Relaxed structures: Fm-3m BaO(100) on Cmce P(010)

6 cells of BaO(100) on 6 of P(010), with [001] along [10-1]; the film is strained by +1.3% and −4.4% in the plane and +1.3% along its normal. The learned potential PET-MAD placed the film on the substrate, for up to three pairs of terminations. DFT then relaxed up to 6 Å on each side of the interface, with the rest of the substrate held and the rest of the film rigid, and the same atoms of each slab alone.

The interface (42 Ba, 42 O and 120 P atoms), relaxed in r2SCAN+rVV10:
204
Lattice="3.2871 4.4837 0 -13.1486 8.9673 0 0 0 57.6" pbc="T T F"
P -0.008 0.436 7.071
P -1.651 1.893 7.078
P -6.582 4.92 7.071
P -3.295 4.92 7.071
P -0.008 4.92 7.071
P -8.226 6.376 7.078
P -4.939 6.376 7.078
P -1.651 6.376 7.078
P -9.87 9.404 7.071
P -6.582 9.404 7.071
P -11.513 10.86 7.078
P -8.226 10.86 7.078
P -1.651 2.674 9.168
P 1.636 2.674 9.168
P -3.296 4.137 9.163
P -0.009 4.137 9.163
P -8.225 7.158 9.168
P -4.938 7.158 9.168
P -1.651 7.158 9.168
P -9.87 8.621 9.163
P -6.583 8.621 9.163
P -3.296 8.621 9.163
P -8.225 11.642 9.168
P -9.87 13.105 9.163
P 0 1.855 12.383
P -4.931 4.871 12.383
P -1.644 4.871 12.383
P 1.644 4.871 12.383
P -6.574 6.339 12.383
P -3.287 6.339 12.383
P 0 6.339 12.383
P -11.505 9.354 12.383
P -8.218 9.354 12.383
P -4.931 9.354 12.383
P -9.861 10.822 12.383
P -6.574 10.822 12.383
P -3.287 2.629 14.494
P 0 2.629 14.494
P -4.931 4.097 14.494
P -1.644 4.097 14.494
P 1.644 4.097 14.494
P -9.861 7.112 14.494
P -6.574 7.112 14.494
P -3.287 7.112 14.494
P -11.505 8.58 14.494
P -8.218 8.58 14.494
P -4.931 8.58 14.494
P -9.861 11.596 14.494
P 0 0.387 17.713
P -1.644 1.855 17.713
P -6.574 4.871 17.713
P -3.287 4.871 17.713
P 0 4.871 17.713
P -8.218 6.339 17.713
P -4.931 6.339 17.713
P -1.644 6.339 17.713
P -9.861 9.354 17.713
P -6.574 9.354 17.713
P -11.505 10.822 17.713
P -8.218 10.822 17.713
P -1.644 2.629 19.824
P 1.644 2.629 19.824
P -3.287 4.097 19.824
P 0 4.097 19.824
P -8.218 7.112 19.824
P -4.931 7.112 19.824
P -1.644 7.112 19.824
P -9.861 8.58 19.824
P -6.574 8.58 19.824
P -3.287 8.58 19.824
P -8.218 11.596 19.824
P -9.861 13.064 19.824
P 0 1.855 23.043
P -4.931 4.871 23.043
P -1.644 4.871 23.043
P 1.644 4.871 23.043
P -6.574 6.339 23.043
P -3.287 6.339 23.043
P 0 6.339 23.043
P -11.505 9.354 23.043
P -8.218 9.354 23.043
P -4.931 9.354 23.043
P -9.861 10.822 23.043
P -6.574 10.822 23.043
P -3.287 2.629 25.154
P 0 2.629 25.154
P -4.931 4.097 25.154
P -1.644 4.097 25.154
P 1.644 4.097 25.154
P -9.861 7.112 25.154
P -6.574 7.112 25.154
P -3.287 7.112 25.154
P -11.505 8.58 25.154
P -8.218 8.58 25.154
P -4.931 8.58 25.154
P -9.861 11.596 25.154
P -0.005 0.25 28.375
P -1.615 1.77 28.363
P -6.554 4.771 28.375
P -3.264 4.813 28.378
P 0.01 4.803 28.354
P -8.213 6.231 28.369
P -4.924 6.27 28.375
P -1.623 6.293 28.397
P -9.854 9.188 28.4
P -6.555 9.216 28.375
P -11.493 10.671 28.351
P -8.216 10.673 28.374
P 1.633 2.486 30.455
P -1.624 2.566 30.473
P 0.033 4.014 30.456
P -3.258 4.058 30.495
P -8.2 6.973 30.497
P -4.913 7.012 30.504
P -1.613 7.059 30.524
P -9.864 8.425 30.528
P -6.567 8.473 30.503
P -3.28 8.51 30.503
P -8.218 11.423 30.495
P -9.86 12.905 30.488
Ba -7.325 5.547 33.664
Ba -3.474 6.239 33.683
Ba -7.895 9.342 33.678
Ba -2.941 2.508 33.778
Ba 0.89 3.314 33.827
Ba -11.717 8.6 33.763
O -5.154 4.013 33.915
O -9.502 7.089 33.906
O -5.683 7.792 33.873
O -0.746 1.079 34.028
O -1.336 4.746 33.995
O -10.029 10.849 33.984
O -2.965 2.544 36.507
O 0.893 3.311 36.524
Ba -5.158 4.051 36.514
O -7.328 5.551 36.467
O -3.511 6.285 36.476
Ba -9.498 7.05 36.508
Ba -5.684 7.793 36.485
O -11.686 8.559 36.502
O -7.857 9.3 36.473
Ba -0.75 1.068 36.586
Ba -1.328 4.798 36.565
Ba -10.037 10.788 36.559
O -0.753 1.068 39.353
Ba -2.944 2.562 39.353
Ba 0.891 3.31 39.353
O -5.135 4.057 39.353
O -1.3 4.804 39.353
Ba -7.327 5.551 39.353
Ba -3.492 6.299 39.353
O -9.518 7.046 39.353
O -5.683 7.793 39.353
Ba -11.71 8.541 39.353
Ba -7.875 9.288 39.353
O -10.066 10.782 39.353
Ba -0.753 1.068 42.148
O -2.944 2.562 42.148
O 0.891 3.31 42.148
Ba -5.135 4.057 42.148
Ba -1.3 4.804 42.148
O -7.327 5.551 42.148
O -3.492 6.299 42.148
Ba -9.518 7.046 42.148
Ba -5.683 7.793 42.148
O -11.71 8.541 42.148
O -7.875 9.288 42.148
Ba -10.066 10.782 42.148
O -0.753 1.068 44.942
Ba -2.944 2.562 44.942
Ba 0.891 3.31 44.942
O -5.135 4.057 44.942
O -1.3 4.804 44.942
Ba -7.327 5.551 44.942
Ba -3.492 6.299 44.942
O -9.518 7.046 44.942
O -5.683 7.793 44.942
Ba -11.71 8.541 44.942
Ba -7.875 9.288 44.942
O -10.066 10.782 44.942
Ba -0.75 1.075 47.751
O -2.95 2.562 47.819
O 0.885 3.309 47.819
Ba -5.133 4.064 47.751
Ba -1.298 4.811 47.751
O -7.333 5.551 47.819
O -3.498 6.298 47.819
Ba -9.516 7.053 47.751
Ba -5.681 7.8 47.751
O -11.716 8.54 47.819
O -7.881 9.287 47.819
Ba -10.064 10.789 47.751
O -0.756 1.057 50.362
O -5.139 4.046 50.362
O -1.304 4.794 50.362
O -9.522 7.035 50.362
O -5.687 7.783 50.362
O -10.07 10.772 50.362
Ba -2.944 2.56 50.522
Ba 0.891 3.308 50.522
Ba -7.327 5.549 50.522
Ba -3.492 6.297 50.522
Ba -11.709 8.539 50.522
Ba -7.874 9.286 50.522

The strained slab of Fm-3m BaO(100) alone (42 Ba and 42 O atoms), relaxed in r2SCAN+rVV10:
84
Lattice="3.2871 4.4837 0 -13.1486 8.9673 0 0 0 30.24" pbc="T T F"
Ba -2.935 2.564 6.754
Ba 0.9 3.312 6.754
Ba -7.317 5.553 6.754
Ba -3.483 6.3 6.755
Ba -11.699 8.544 6.754
Ba -7.866 9.289 6.755
O -0.751 1.058 6.909
O -5.133 4.048 6.909
O -1.3 4.793 6.909
O -9.514 7.039 6.909
O -5.685 7.78 6.909
O -10.071 10.764 6.909
O -2.937 2.563 9.428
O 0.9 3.313 9.428
O -7.319 5.552 9.429
O -3.483 6.301 9.428
O -11.703 8.541 9.429
O -7.866 9.291 9.428
Ba -0.745 1.068 9.523
Ba -5.128 4.057 9.523
Ba -1.294 4.804 9.523
Ba -9.511 7.046 9.523
Ba -5.676 7.793 9.523
Ba -10.059 10.783 9.523
O -0.745 1.068 12.332
Ba -2.936 2.562 12.332
Ba 0.899 3.309 12.332
O -5.128 4.057 12.332
O -1.293 4.804 12.332
Ba -7.319 5.551 12.332
Ba -3.484 6.299 12.332
O -9.511 7.046 12.332
O -5.676 7.793 12.332
Ba -11.702 8.54 12.332
Ba -7.867 9.288 12.332
O -10.059 10.782 12.332
Ba -0.745 1.068 15.127
O -2.936 2.562 15.127
O 0.899 3.309 15.127
Ba -5.128 4.057 15.127
Ba -1.293 4.804 15.127
O -7.319 5.551 15.127
O -3.484 6.299 15.127
Ba -9.511 7.046 15.127
Ba -5.676 7.793 15.127
O -11.702 8.54 15.127
O -7.867 9.288 15.127
Ba -10.059 10.782 15.127
O -0.745 1.068 17.921
Ba -2.936 2.562 17.921
Ba 0.899 3.309 17.921
O -5.128 4.057 17.921
O -1.293 4.804 17.921
Ba -7.319 5.551 17.921
Ba -3.484 6.299 17.921
O -9.511 7.046 17.921
O -5.676 7.793 17.921
Ba -11.702 8.54 17.921
Ba -7.867 9.288 17.921
O -10.059 10.782 17.921
Ba -0.743 1.075 20.73
Ba -5.125 4.064 20.73
Ba -1.29 4.811 20.73
Ba -9.508 7.053 20.73
Ba -5.673 7.8 20.73
Ba -10.056 10.789 20.73
O -2.942 2.562 20.798
O 0.892 3.309 20.798
O -7.325 5.551 20.798
O -3.49 6.298 20.798
O -11.708 8.54 20.798
O -7.873 9.287 20.798
O -0.749 1.057 23.341
O -5.131 4.046 23.341
O -1.296 4.793 23.341
O -9.514 7.035 23.341
O -5.679 7.782 23.341
O -10.062 10.772 23.341
Ba -2.936 2.56 23.501
Ba 0.899 3.307 23.501
Ba -7.319 5.549 23.501
Ba -3.484 6.296 23.501
Ba -11.702 8.538 23.501
Ba -7.867 9.286 23.501
